Relaxed point defects in SrSn3O7 (P-1)

Each is one defect in a periodic cell, named by the atoms that it adds and removes. Nearby atoms may have rearranged, and its site needn't be the most stable one. Unless it was free, the lattice is the bulk crystal's, which may come from another functional.

O in place of one Sr atom (O43Sn18Sr5, charge +1, atomic moments summing to 0.9 μB), loosely relaxed in r2SCAN:
66
Lattice="-5.5319 -0.6283 7.8264 -3.6625 -4.435 -7.7924 2.5971 -10.0663 -0.0323" pbc="T T T"
O -2.749 -7.373 -7.478
Sn -1.215 -11.44 -6.213
O -2.225 -9.71 -6.153
O -2.73 -12.818 -5.546
Sn -2.594 -7.864 -5.453
Sn -4.066 -4.259 -4.812
O -2.523 -5.806 -4.705
O -0.522 -10.848 -4.321
O -5.357 -5.754 -4.082
O -2.734 -8.644 -3.59
O -5.561 -8.651 -3.007
O -3.358 -3.588 -3.021
Sn -3.932 -10.181 -2.897
Sn -1.788 -5.157 -2.899
O -2.765 -11.845 -2.455
Sn -0.637 -11.606 -2.481
O -0.635 -6.769 -2.273
Sn -5.386 -6.659 -2.238
O -5.459 -11.446 -2.056
O -1.112 -1.355 -1.953
O -3.271 -6.372 -1.937
O -0.903 -9.765 -1.832
Sn -4.248 -13.096 -1.722
Sn -2.082 -8.165 -1.584
O -5.823 -4.764 -1.594
O -5.872 -14.223 -1.212
O -3.662 -9.294 -1.13
O -1.555 -4.101 -1.148
Sr 0.88 -9.39 -0.381
Sr -6.046 -9.446 -0.338
Sr -3.903 -4.338 -0.287
O -5.368 -7.102 -0.236
O -3.215 -1.889 -0.144
O -3.423 -13.019 0.273
O -1.174 -7.997 0.3
Sr -0.458 -5.679 0.318
O -1.658 -11.067 0.373
Sr -7.508 -5.727 0.379
O -5.065 -11.038 1.134
O -2.892 -5.887 1.226
O -0.793 -0.841 1.262
O -1.048 -10.573 1.552
Sn -4.559 -6.97 1.675
O -5.576 -5.194 1.659
Sn -2.234 -2.072 1.902
O -5.552 -13.783 1.981
O -3.353 -8.654 1.993
O -1.095 -3.737 2.076
Sn -1.315 -8.373 2.277
O -5.979 -8.348 2.319
Sn -6.008 -3.365 2.395
O -3.762 -3.325 2.389
Sn -4.729 -9.994 2.827
Sn -2.613 -4.965 3.013
O -3.251 -11.512 3.116
O -1.049 -6.424 3.096
O -3.923 -6.424 3.63
O -1.23 -9.363 4.05
O -6.083 -4.257 4.238
O -4.06 -9.286 4.671
Sn -2.528 -10.791 4.868
Sn -3.966 -7.287 5.478
O -3.944 -2.331 5.533
O -4.375 -5.422 6.168
Sn -5.397 -3.688 6.182
O -3.879 -7.744 7.489

O in place of one Sn atom (O43Sn17Sr6, charge -2), loosely relaxed in r2SCAN:
66
Lattice="-5.5319 -0.6283 7.8264 -3.6625 -4.435 -7.7924 2.5971 -10.0663 -0.0323" pbc="T T T"
Sn -1.22 -11.405 -6.173
O -2.237 -9.656 -6.172
O -0.377 -13.189 -6.064
O -2.81 -12.688 -5.451
Sn -2.645 -7.812 -5.482
Sn -4.177 -4.264 -4.903
O -2.514 -5.834 -4.756
O -0.571 -10.873 -4.219
O -5.291 -5.853 -4.212
O -2.724 -8.669 -3.596
O -3.317 -3.658 -3.123
Sn -3.959 -10.217 -2.955
O -5.516 -8.666 -3.015
Sn -1.882 -5.237 -2.908
O -2.775 -11.833 -2.484
Sn -0.616 -11.715 -2.368
O -0.641 -6.784 -2.278
Sn -5.395 -6.674 -2.328
O -1.058 -1.439 -2.07
O -5.475 -11.408 -2.032
O -3.287 -6.449 -1.949
Sn -4.292 -13.157 -1.776
O -5.805 -4.845 -1.759
O -0.948 -9.839 -1.726
Sn -2.056 -8.183 -1.621
O -1.494 -4.166 -1.222
O -3.649 -9.349 -1.136
Sr 0.913 -9.382 -0.365
Sr -6.086 -9.353 -0.322
O 1.632 -7.087 -0.327
O -3.164 -2.112 -0.331
O -5.31 -7.024 -0.168
Sr -4.075 -4.315 -0.217
O -3.622 -13.136 0.042
O -1.254 -7.973 0.268
O -8.156 -7.896 0.309
Sr -0.483 -5.713 0.324
Sr -7.391 -5.48 0.501
Sr -2.779 -11.035 0.554
O -0.7 -0.903 1.142
O -5.153 -10.861 1.214
O -2.906 -5.88 1.183
O -0.742 -10.313 1.597
Sn -2.297 -1.989 1.621
Sn -4.462 -7.056 1.726
O -5.428 -5.194 1.873
O -3.326 -8.725 1.984
O -1.024 -3.711 1.973
Sn -1.224 -8.471 2.276
O -3.623 -3.295 2.284
O -5.975 -8.32 2.399
O -6.107 -4.298 2.799
Sn -2.583 -4.88 2.936
Sn -4.824 -9.979 3.015
O -1.055 -6.39 3.038
O -3.238 -11.242 3.068
O -3.791 -6.449 3.629
O -1.267 -9.272 4.137
O -5.856 -4.696 4.167
Sn -2.489 -10.854 4.806
O -4.133 -9.209 4.786
O -3.916 -2.423 5.436
Sn -3.941 -7.258 5.491
O -4.353 -5.405 6.194
Sn -5.363 -3.672 6.235
O -2.254 -9.915 6.526

O in place of one Sn atom (O43Sn17Sr6, charge -4), loosely relaxed in r2SCAN:
66
Lattice="-5.5319 -0.6283 7.8264 -3.6625 -4.435 -7.7924 2.5971 -10.0663 -0.0323" pbc="T T T"
O -4.269 -5.305 -6.617
O -2.209 -9.692 -6.271
Sn -1.195 -11.435 -6.181
O -2.513 -12.91 -5.631
Sn -2.662 -7.823 -5.614
Sn -3.919 -4.345 -4.864
O -2.357 -5.833 -4.771
O -0.555 -10.864 -4.243
O -5.23 -5.79 -4.175
O -2.952 -8.611 -3.752
Sn -4.658 -9.875 -3.445
O -3.206 -3.698 -3.09
Sn -1.439 -5.276 -3.019
O -5.765 -8.371 -2.711
Sn -0.633 -11.765 -2.377
O -2.68 -11.961 -2.291
Sn -5.274 -6.545 -2.255
O -5.599 -11.437 -2.246
O -0.677 -6.94 -2.004
O -3.186 -6.385 -2.018
O -1.071 -1.332 -1.984
Sn -4.216 -13.084 -1.757
Sn -2.236 -8.257 -1.751
O -1.021 -9.862 -1.749
O -5.725 -4.764 -1.563
O -3.79 -9.488 -1.445
O -5.875 -14.164 -1.201
O -1.408 -4.253 -1.236
Sr -6.04 -9.323 -0.353
Sr 0.817 -9.453 -0.34
O 1.622 -7.18 -0.293
O -3.039 -2.098 -0.328
O -5.072 -7.049 -0.119
Sr -3.805 -4.389 -0.129
O -3.523 -13.013 0.218
Sr -2.608 -10.816 0.212
O -8.064 -7.894 0.213
O -1.486 -8.094 0.289
Sr -7.381 -5.608 0.31
Sr -0.569 -5.81 0.429
O -5.074 -10.938 1.164
O -0.719 -10.32 1.591
O -5.536 -5.182 1.666
Sn -2.266 -2.026 1.717
O -2.769 -5.94 1.762
O -0.981 -3.601 1.8
Sn -4.576 -6.921 1.915
O -5.427 -13.739 1.996
O -3.954 -3.003 2.041
O -3.374 -8.671 2.174
O -6.045 -8.439 2.214
Sn -1.198 -8.527 2.307
Sn -5.914 -3.33 2.332
Sn -4.841 -9.965 2.938
O -0.515 -6.763 2.927
O -3.281 -11.399 3.083
O -2.739 -5.274 3.103
O -4.956 -6.703 3.875
O -1.227 -9.385 4.167
O -6.004 -4.131 4.217
O -4.145 -9.34 4.782
Sn -2.566 -10.776 4.889
Sn -4.022 -7.321 5.533
O -3.965 -2.213 5.575
O -4.363 -5.453 6.214
Sn -5.336 -3.67 6.159

O in place of one Sn atom (O43Sn17Sr6, charge -6), loosely relaxed in r2SCAN:
66
Lattice="-5.5319 -0.6283 7.8264 -3.6625 -4.435 -7.7924 2.5971 -10.0663 -0.0323" pbc="T T T"
O -4.172 -5.198 -6.656
Sn -1.027 -11.492 -6.285
O -2.063 -9.745 -6.247
O -2.555 -12.642 -5.532
Sn -2.592 -7.898 -5.542
Sn -4.842 -4.588 -4.965
O -2.521 -6.021 -4.776
O -0.412 -10.833 -4.357
O -5.573 -6.248 -4.071
O -2.715 -8.746 -3.659
O -3.743 -3.879 -3.331
Sn -2.017 -5.162 -3.06
Sn -4.099 -10.173 -3.04
O -5.513 -8.641 -2.952
Sn -0.726 -11.776 -2.671
O -2.858 -11.787 -2.586
O -0.662 -6.785 -2.409
Sn -5.356 -6.662 -2.114
O -5.477 -11.432 -2
O -3.271 -6.45 -1.958
O -0.956 -9.833 -1.86
Sn -4.212 -13.104 -1.679
Sn -2.037 -8.174 -1.738
O -5.721 -4.764 -1.628
O -1.485 -4.287 -1.29
O -5.831 -14.236 -1.195
O -3.611 -9.363 -1.204
O -3.145 -2.085 -0.775
Sr 0.914 -9.622 -0.451
Sr -6.059 -9.353 -0.32
O 1.626 -7.243 -0.343
Sr -3.825 -4.239 -0.305
O -5.15 -7.105 -0.113
O -3.397 -12.919 0.115
O -1.288 -7.958 0.204
O -8.145 -8.063 0.28
Sr -2.283 -10.855 0.385
Sr -0.484 -5.648 0.402
Sr -7.481 -5.708 0.482
O -4.942 -10.853 1.122
O -2.88 -5.506 1.487
O -3.949 -2.862 1.657
O -5.278 -13.621 1.829
O -0.46 -10.129 1.768
Sn -4.375 -6.835 1.845
O -5.601 -5.258 1.799
O -3.211 -8.643 1.982
O -0.896 -3.818 2.029
O -5.872 -8.337 2.331
Sn -1.135 -8.346 2.291
Sn -5.855 -3.363 2.405
Sn -4.665 -9.908 2.885
Sn -2.675 -3.81 2.893
O -3.115 -11.333 3.039
O -0.924 -6.505 2.974
O -3.873 -6.576 3.739
O -4.387 -3.671 3.949
O -1.136 -9.309 4.185
O -6.701 -4.073 4.198
O -4.018 -9.344 4.738
Sn -2.353 -10.85 4.877
Sn -3.979 -7.34 5.513
O -6.381 -1.973 5.755
Sn -5.334 -3.772 5.888
O -3.784 -2.247 5.897
O -4.358 -5.497 6.241

O in place of one Sn atom (O43Sn17Sr6, charge -1, atomic moments summing to 0.9 μB), loosely relaxed in r2SCAN:
66
Lattice="-5.5319 -0.6283 7.8264 -3.6625 -4.435 -7.7924 2.5971 -10.0663 -0.0323" pbc="T T T"
Sn -1.191 -11.421 -6.177
O -2.215 -9.671 -6.154
O -0.299 -13.203 -5.997
O -2.782 -12.702 -5.476
Sn -2.623 -7.829 -5.462
Sn -4.17 -4.28 -4.91
O -2.489 -5.839 -4.751
O -0.558 -10.889 -4.212
O -5.288 -5.865 -4.227
O -2.718 -8.672 -3.58
O -3.33 -3.684 -3.11
O -5.517 -8.662 -3.013
Sn -3.952 -10.22 -2.95
Sn -1.935 -5.271 -2.885
O -2.777 -11.84 -2.477
Sn -0.619 -11.722 -2.363
O -0.661 -6.775 -2.287
Sn -5.412 -6.684 -2.344
O -5.484 -11.404 -2.058
O -1.052 -1.436 -2.063
O -3.323 -6.469 -1.934
Sn -4.296 -13.157 -1.782
O -5.833 -4.862 -1.77
O -0.973 -9.859 -1.706
Sn -2.059 -8.192 -1.606
O -1.489 -4.177 -1.254
O -3.667 -9.341 -1.13
Sr 0.897 -9.371 -0.378
Sr -6.096 -9.361 -0.325
Sr -4.084 -4.319 -0.253
O -3.141 -2.134 -0.332
O -5.336 -6.991 -0.112
O -3.615 -13.15 0.034
O -1.256 -7.957 0.271
O -8.153 -7.919 0.334
Sr -0.464 -5.713 0.328
Sr -7.442 -5.507 0.425
Sr -2.773 -11.034 0.539
O -0.69 -0.899 1.13
O -5.139 -10.864 1.213
O -2.945 -5.85 1.181
O -0.725 -10.326 1.58
Sn -2.291 -2 1.608
Sn -4.418 -7.109 1.711
O -3.283 -8.744 2.002
O -5.608 -5.15 1.952
O -1.006 -3.714 1.972
Sn -1.195 -8.491 2.269
O -3.62 -3.316 2.279
O -5.952 -8.319 2.399
O -5.921 -4.162 2.817
Sn -2.541 -4.879 2.932
Sn -4.819 -9.992 3.016
O -1.057 -6.394 3.037
O -3.232 -11.262 3.072
O -3.857 -6.391 3.601
O -1.258 -9.28 4.131
O -5.923 -4.596 4.116
Sn -2.48 -10.855 4.801
O -4.15 -9.192 4.777
Sn -3.947 -7.25 5.472
O -3.923 -2.425 5.471
O -4.374 -5.379 6.14
Sn -5.375 -3.646 6.308
O -2.278 -9.889 6.51
O -3.889 -7.695 7.495

O in place of one Sn atom (O43Sn17Sr6, charge -3, atomic moments summing to 0.9 μB), loosely relaxed in r2SCAN:
66
Lattice="-5.5319 -0.6283 7.8264 -3.6625 -4.435 -7.7924 2.5971 -10.0663 -0.0323" pbc="T T T"
O -4.308 -5.278 -6.594
Sn -1.185 -11.433 -6.16
O -2.172 -9.676 -6.161
O -2.582 -12.806 -5.519
Sn -2.632 -7.809 -5.487
Sn -4.025 -4.322 -4.844
O -2.424 -5.789 -4.709
O -0.544 -10.88 -4.209
O -5.294 -5.789 -4.143
O -2.771 -8.671 -3.626
Sn -4.243 -10.079 -3.099
O -3.345 -3.65 -3.027
O -5.606 -8.573 -2.855
Sn -1.754 -5.167 -2.883
O -2.835 -11.793 -2.372
Sn -0.654 -11.69 -2.345
O -0.641 -6.819 -2.286
Sn -5.37 -6.68 -2.276
O -5.505 -11.435 -2.022
O -3.249 -6.384 -1.973
O -1.062 -1.367 -1.967
Sn -4.257 -13.123 -1.707
O -0.998 -9.823 -1.704
Sn -2.119 -8.16 -1.668
O -5.817 -4.822 -1.628
O -5.897 -14.242 -1.175
O -3.686 -9.342 -1.216
O -1.491 -4.195 -1.133
Sr -6.082 -9.379 -0.345
Sr 0.848 -9.424 -0.321
O 1.64 -7.148 -0.281
Sr -3.948 -4.316 -0.262
O -3.11 -2.06 -0.315
O -5.277 -7.105 -0.163
O -3.531 -13.051 0.236
Sr -2.628 -10.816 0.346
O -8.117 -7.953 0.269
O -1.287 -8.013 0.275
Sr -7.404 -5.674 0.351
Sr -0.488 -5.696 0.468
O -2.92 -6.148 1.001
O -5.083 -10.942 1.199
O -0.7 -10.293 1.635
O -5.532 -5.254 1.71
Sn -2.28 -2.029 1.737
O -2.718 -5.019 1.825
Sn -4.581 -7.014 1.857
O -5.471 -13.763 2.033
O -3.356 -8.8 2.001
O -0.926 -3.524 1.962
O -3.979 -3.003 2.101
Sn -1.211 -8.488 2.324
O -6.025 -8.386 2.405
Sn -5.94 -3.407 2.377
Sn -4.816 -9.989 2.972
O -0.881 -6.605 2.953
O -3.289 -11.468 3.112
O -3.968 -6.664 3.691
O -1.286 -9.338 4.189
O -6.062 -4.256 4.257
O -4.131 -9.372 4.797
Sn -2.546 -10.822 4.897
Sn -3.968 -7.306 5.52
O -3.95 -2.326 5.527
O -4.412 -5.471 6.242
Sn -5.367 -3.702 6.193

O in place of one Sn atom (O43Sn17Sr6, charge -5, atomic moments summing to 0.9 μB), loosely relaxed in r2SCAN:
66
Lattice="-5.5319 -0.6283 7.8264 -3.6625 -4.435 -7.7924 2.5971 -10.0663 -0.0323" pbc="T T T"
O -4.163 -5.202 -6.617
Sn -1.044 -11.489 -6.28
O -2.075 -9.734 -6.258
O -2.553 -12.638 -5.511
Sn -2.602 -7.902 -5.539
Sn -4.846 -4.579 -4.959
O -2.438 -6.041 -4.798
O -0.417 -10.836 -4.342
O -5.55 -6.259 -4.079
O -2.728 -8.748 -3.654
O -3.628 -3.859 -3.365
Sn -1.973 -5.203 -3.068
Sn -4.113 -10.174 -3.044
O -5.549 -8.647 -2.983
O -2.871 -11.788 -2.585
Sn -0.777 -11.724 -2.627
O -0.66 -6.791 -2.389
Sn -5.353 -6.644 -2.122
O -5.482 -11.433 -1.998
O -3.266 -6.443 -1.961
O -0.962 -9.815 -1.841
Sn -4.219 -13.1 -1.674
Sn -2.052 -8.167 -1.727
O -5.686 -4.725 -1.671
O -1.492 -4.266 -1.307
O -5.822 -14.247 -1.18
O -3.636 -9.354 -1.212
O -3.146 -2.056 -0.749
Sr 0.914 -9.625 -0.412
Sr -6.05 -9.36 -0.32
O 1.626 -7.248 -0.342
Sr -3.813 -4.226 -0.31
O -5.169 -7.101 -0.128
O -3.366 -12.903 0.121
O -1.309 -7.975 0.215
O -8.175 -8.046 0.251
Sr -2.297 -10.808 0.384
Sr -0.489 -5.687 0.386
Sr -7.481 -5.708 0.499
O -4.947 -10.871 1.127
O -2.87 -5.529 1.476
O -5.552 -5.209 1.726
O -3.923 -2.852 1.717
O -5.274 -13.614 1.825
O -0.467 -10.123 1.786
Sn -4.396 -6.835 1.839
O -3.223 -8.647 1.983
O -0.899 -3.829 1.998
O -5.878 -8.344 2.297
Sn -1.158 -8.337 2.306
Sn -5.871 -3.314 2.308
Sn -4.679 -9.905 2.882
Sn -2.668 -3.898 2.876
O -3.127 -11.341 3.037
O -0.928 -6.496 2.972
O -3.891 -6.571 3.736
O -4.469 -3.719 4.017
O -6.536 -4.181 4.116
O -1.156 -9.308 4.19
O -4.022 -9.355 4.741
Sn -2.389 -10.842 4.883
Sn -3.986 -7.334 5.511
O -3.783 -2.244 5.844
O -6.397 -2.001 5.763
Sn -5.335 -3.748 6.052
O -4.363 -5.497 6.254

O in place of one Sn atom (O43Sn17Sr6, charge +1, atomic moments summing to 0.9 μB), loosely relaxed in r2SCAN:
66
Lattice="-5.5319 -0.6283 7.8264 -3.6625 -4.435 -7.7924 2.5971 -10.0663 -0.0323" pbc="T T T"
O -2.813 -7.422 -7.43
Sn -1.177 -11.469 -6.132
O -2.135 -9.686 -6.149
O -2.606 -12.806 -5.508
Sn -2.495 -7.832 -5.456
Sn -4.047 -4.308 -4.817
O -2.457 -5.834 -4.733
O -5.412 -5.757 -4.158
O -0.563 -10.868 -4.145
O -2.758 -8.763 -3.704
O -5.435 -8.56 -3.388
Sn -4.043 -10.346 -3.108
O -3.33 -3.649 -3.021
Sn -1.769 -5.138 -2.911
O -2.804 -11.838 -2.327
Sn -0.645 -11.675 -2.296
O -0.666 -6.801 -2.31
Sn -5.413 -6.548 -2.246
O -3.322 -6.384 -2.099
O -5.456 -11.478 -2.014
O -1.058 -1.386 -1.933
Sn -2.214 -8.115 -1.835
Sn -4.265 -13.168 -1.58
O -1.113 -9.766 -1.553
O -5.733 -4.745 -1.529
O -3.867 -9.252 -1.405
O -5.871 -14.331 -1.104
O -1.487 -4.211 -1.136
Sr 0.921 -9.398 -0.377
Sr -6.123 -9.448 -0.286
O -5.359 -7.166 -0.263
O 1.626 -7.119 -0.309
O -3.161 -2.046 -0.268
Sr -3.824 -4.391 -0.155
O -3.474 -13.022 0.326
Sr -2.767 -10.718 0.27
O -1.857 -7.677 0.306
Sr -7.39 -5.765 0.443
Sr -0.377 -5.69 0.385
O -2.691 -6.523 0.729
O -5.086 -10.975 1.246
O -0.709 -0.87 1.233
O -0.809 -10.083 1.47
O -5.357 -5.268 1.665
Sn -2.435 -1.777 1.684
Sn -4.436 -7.046 1.812
O -5.483 -13.811 2.036
O -3.34 -8.87 2.038
O -1.227 -3.621 2.129
O -3.918 -3.037 2.139
O -5.951 -8.362 2.38
Sn -5.966 -3.434 2.381
Sn -1.299 -8.472 2.507
O -0.86 -6.581 2.881
Sn -4.807 -10.018 3.012
O -3.251 -11.504 3.138
O -2.164 -4.245 3.076
O -3.739 -6.677 3.617
O -6.043 -4.281 4.232
O -1.237 -9.399 4.278
O -4.12 -9.385 4.833
Sn -2.541 -10.851 4.936
Sn -3.951 -7.293 5.455
O -3.901 -2.385 5.549
O -4.338 -5.43 6.154
Sn -5.391 -3.725 6.178

Sr in place of one O atom (O41Sn18Sr7, charge +2), loosely relaxed in r2SCAN:
66
Lattice="-5.5319 -0.6283 7.8264 -3.6625 -4.435 -7.7924 2.5971 -10.0663 -0.0323" pbc="T T T"
O -4.29 -5.316 -6.596
Sn -1.179 -11.402 -6.184
O -2.215 -9.677 -6.245
Sn -2.73 -7.877 -5.581
O -2.659 -12.723 -5.537
Sn -4.15 -4.264 -4.893
O -2.353 -5.856 -4.681
O -0.541 -10.825 -4.268
O -5.261 -5.848 -4.188
O -2.771 -8.67 -3.696
O -5.626 -8.905 -3.194
O -3.477 -3.607 -3.055
Sn -4.002 -10.222 -3.016
O -0.628 -6.694 -2.67
Sn -2.097 -5.058 -2.693
O -2.791 -11.794 -2.36
Sn -0.604 -11.647 -2.393
Sn -5.563 -6.748 -2.363
O -1.101 -1.415 -2.099
O -5.413 -11.464 -1.988
O -0.992 -9.811 -1.756
Sn -2.008 -8.141 -1.847
O -3.219 -6.422 -1.781
Sn -4.247 -13.181 -1.709
O -5.874 -4.854 -1.568
O -3.715 -9.184 -1.248
O -1.504 -4.069 -1.108
Sr -6.2 -9.468 -0.446
Sr 0.845 -9.434 -0.35
O 1.646 -7.152 -0.31
Sr -4 -4.191 -0.269
O -3.123 -1.996 -0.305
O -8.131 -7.961 0.221
O -1.421 -7.996 0.173
O -3.51 -13.024 0.27
Sr -2.625 -10.75 0.28
Sr -0.46 -5.77 0.272
Sr -7.547 -5.635 0.283
Sr -4 -7.405 0.552
O -2.733 -5.645 1.021
O -5.103 -10.883 1.121
O -0.673 -10.297 1.603
O -5.548 -5.357 1.585
Sn -2.31 -1.985 1.648
O -5.542 -13.782 2.016
O -1.097 -3.647 1.953
O -3.173 -8.981 2.072
Sn -1.189 -8.506 2.319
O -5.997 -8.305 2.266
Sn -6.022 -3.383 2.295
O -3.829 -3.31 2.298
Sn -2.607 -4.988 2.812
Sn -4.777 -9.956 2.879
O -3.286 -11.543 3.029
O -1.025 -6.531 2.979
Sn -5.739 -6.517 3.189
O -3.804 -6.579 3.612
O -6.108 -4.556 4.097
O -1.224 -9.347 4.177
O -4.148 -9.293 4.725
Sn -2.573 -10.803 4.8
O -4.075 -2.397 5.309
Sn -3.765 -7.377 5.533
O -4.429 -5.517 6.091
Sn -5.385 -3.721 6.125
O -2.303 -9.799 6.537

Sr in place of one O atom (O41Sn18Sr7, charge +4), loosely relaxed in r2SCAN:
66
Lattice="-5.5319 -0.6283 7.8264 -3.6625 -4.435 -7.7924 2.5971 -10.0663 -0.0323" pbc="T T T"
Sn -1.192 -11.44 -6.253
O -2.214 -9.71 -6.237
O -2.666 -12.803 -5.622
Sn -2.564 -7.871 -5.478
Sn -4.032 -4.305 -4.924
O -2.543 -5.853 -4.835
O -0.556 -10.899 -4.319
O -5.267 -5.745 -4.099
O -2.703 -8.665 -3.643
O -3.398 -3.656 -3.05
O -5.58 -8.716 -3.048
Sn -1.863 -5.184 -2.982
Sn -3.846 -10.203 -2.94
Sn -0.619 -11.694 -2.492
O -2.712 -11.866 -2.404
Sn -5.333 -6.665 -2.262
O -0.645 -6.703 -2.32
O -3.281 -6.375 -1.985
O -5.215 -11.383 -1.866
O -1.12 -1.359 -1.9
O -1.058 -9.918 -1.669
Sn -2.02 -8.086 -1.703
Sn -4.113 -13.169 -1.635
O -5.778 -4.812 -1.603
O -3.663 -9.174 -1.223
O -1.288 -4.261 -1.213
Sr 0.81 -9.305 -0.358
Sr -6.011 -9.464 -0.297
O -5.336 -7.174 -0.252
Sr -3.895 -4.453 -0.269
Sn -0.938 -2.561 -0.254
O -2.941 -2.204 -0.085
O -8.235 -8.092 0.249
O -3.33 -13.025 0.28
Sr -2.637 -10.709 0.288
O -1.274 -8.096 0.282
Sr -0.458 -5.881 0.29
Sr -7.388 -5.742 0.259
O -5.041 -11.003 1.141
O -0.852 -0.98 1.124
O -2.856 -6.014 1.243
Sn -4.552 -7.041 1.699
O -5.517 -5.307 1.652
O -5.596 -13.821 1.815
O -0.904 -10.303 1.824
O -1.164 -3.617 1.849
O -3.369 -8.715 2.059
Sn -2.586 -1.932 2.068
O -5.98 -8.396 2.331
Sn -1.247 -8.411 2.317
Sn -6.079 -3.455 2.28
O -3.825 -3.433 2.599
Sn -4.797 -10.042 2.892
Sn -2.455 -4.997 2.894
O -3.242 -11.556 3.065
O -0.929 -6.424 3.057
O -3.746 -6.444 3.881
O -6.346 -4.282 4.048
O -1.564 -9.036 4.25
O -4.205 -9.551 4.761
Sn -2.517 -10.952 4.872
Sn -3.292 -7.849 5.323
Sr -4.516 -4.501 5.33
O -3.784 -2.263 5.454
O -2.274 -9.703 6.535
O -3.84 -7.512 7.273

Sr in place of one O atom (O41Sn18Sr7, charge -2), loosely relaxed in r2SCAN:
66
Lattice="-5.5319 -0.6283 7.8264 -3.6625 -4.435 -7.7924 2.5971 -10.0663 -0.0323" pbc="T T T"
O -4.179 -5.234 -6.662
Sn -1.155 -11.435 -6.402
O -2.076 -9.657 -6.211
Sn -2.58 -7.867 -5.494
Sr -2.805 -3.887 -5.195
O -2.386 -6.073 -4.59
O -0.325 -10.967 -4.21
O -5.5 -6.163 -4.176
Sn -2.81 -14.12 -4.018
O -2.701 -8.782 -3.651
Sn -3.977 -10.245 -2.985
O -5.568 -8.751 -3.041
Sn -1.817 -5.246 -2.785
O -3.215 -3.593 -2.801
O -2.801 -11.856 -2.464
Sn -0.494 -11.684 -2.323
Sn -5.392 -6.822 -2.318
O -0.624 -6.84 -2.345
O -5.492 -11.382 -2.04
O -3.316 -6.461 -1.975
O -0.996 -1.341 -1.969
O -5.814 -4.782 -1.916
O -0.981 -9.871 -1.682
Sn -2.082 -8.184 -1.749
Sn -4.356 -13.013 -1.575
O -3.697 -9.307 -1.23
O -5.887 -14.249 -1.138
O -1.463 -4.286 -1.018
Sr -6.111 -9.429 -0.367
Sr -3.929 -4.329 -0.379
Sr 0.864 -9.298 -0.257
O -5.341 -7.141 -0.32
O -3.062 -2.053 -0.244
O -3.37 -13.014 0.1
O -1.439 -8.022 0.133
Sr -7.399 -5.887 0.123
Sr -2.561 -10.725 0.35
O -8.213 -8.056 0.276
Sr -0.391 -5.822 0.399
O -4.935 -10.809 1.121
O -2.922 -5.861 1.153
O -5.681 -5.299 1.63
Sn -2.086 -1.928 1.578
O -0.642 -10.266 1.746
Sn -4.565 -6.958 1.657
O 0.568 -7.86 1.896
O -3.349 -8.633 1.967
O -1.018 -3.721 1.971
Sn -1.344 -8.329 2.167
O -3.644 -3.286 2.202
O -5.933 -8.353 2.331
Sn -5.712 -3.262 2.394
Sn -4.768 -9.984 2.922
Sn -2.566 -4.873 2.893
O -2.994 -11.11 3.055
O -1.145 -6.343 3.061
O -3.893 -6.362 3.552
O -1.24 -9.174 4.202
O -6.118 -4.423 4.305
O -4.08 -9.238 4.722
Sn -2.522 -10.755 4.913
Sn -4.014 -7.222 5.364
O -3.952 -2.371 5.512
O -4.326 -5.384 6.084
Sn -5.442 -3.752 6.174
O -3.944 -7.668 7.279

Sr in place of one O atom (O41Sn18Sr7, charge +3, atomic moments summing to 0.7 μB), loosely relaxed in r2SCAN:
66
Lattice="-5.5319 -0.6283 7.8264 -3.6625 -4.435 -7.7924 2.5971 -10.0663 -0.0323" pbc="T T T"
Sn -1.167 -11.387 -6.18
O -2.207 -9.671 -6.237
Sn -2.726 -7.875 -5.576
O -2.663 -12.698 -5.545
Sn -4.132 -4.234 -4.936
O -2.375 -5.847 -4.689
O -0.526 -10.824 -4.26
O -5.273 -5.803 -4.253
O -2.789 -8.676 -3.689
O -5.619 -8.811 -3.159
O -3.506 -3.612 -3.07
Sn -3.988 -10.236 -2.994
O -0.699 -6.681 -2.652
Sn -2.154 -5.08 -2.698
Sn -5.549 -6.729 -2.513
Sn -0.597 -11.655 -2.398
O -2.787 -11.821 -2.348
O -1.069 -1.43 -2.098
O -5.389 -11.47 -1.987
O -1.018 -9.825 -1.755
Sn -2.028 -8.149 -1.843
O -3.365 -6.453 -1.836
Sn -4.219 -13.218 -1.706
O -5.861 -4.975 -1.527
O -3.748 -9.168 -1.237
O -1.529 -4.103 -1.12
Sr -6.21 -9.485 -0.421
Sr 0.84 -9.41 -0.377
Sr -3.993 -4.202 -0.251
O -3.122 -2.006 -0.326
O -8.136 -7.976 0.213
O -1.448 -7.978 0.16
O -3.5 -13.045 0.251
Sr -2.632 -10.749 0.279
Sr -0.452 -5.77 0.278
Sr -7.555 -5.651 0.303
Sr -4.004 -7.401 0.589
O -2.726 -5.645 1.042
O -5.086 -10.872 1.137
O -0.63 -0.859 1.162
O -0.67 -10.277 1.571
O -5.549 -5.355 1.605
Sn -2.307 -1.969 1.598
O -5.531 -13.764 2.001
O -1.099 -3.628 1.966
O -3.159 -8.969 2.099
Sn -1.178 -8.502 2.331
O -5.995 -8.289 2.29
Sn -6.017 -3.385 2.295
O -3.822 -3.291 2.297
Sn -2.601 -4.957 2.825
Sn -4.768 -9.947 2.898
O -3.269 -11.545 3.032
O -1.043 -6.505 3.013
Sn -5.744 -6.498 3.221
O -3.798 -6.558 3.627
O -6.128 -4.551 4.107
O -1.175 -9.381 4.183
O -4.136 -9.292 4.746
Sn -2.548 -10.827 4.802
O -4.019 -2.43 5.332
Sn -3.729 -7.382 5.535
O -4.424 -5.535 6.087
Sn -5.395 -3.753 6.115
O -2.275 -9.812 6.53
O -3.858 -7.769 7.517
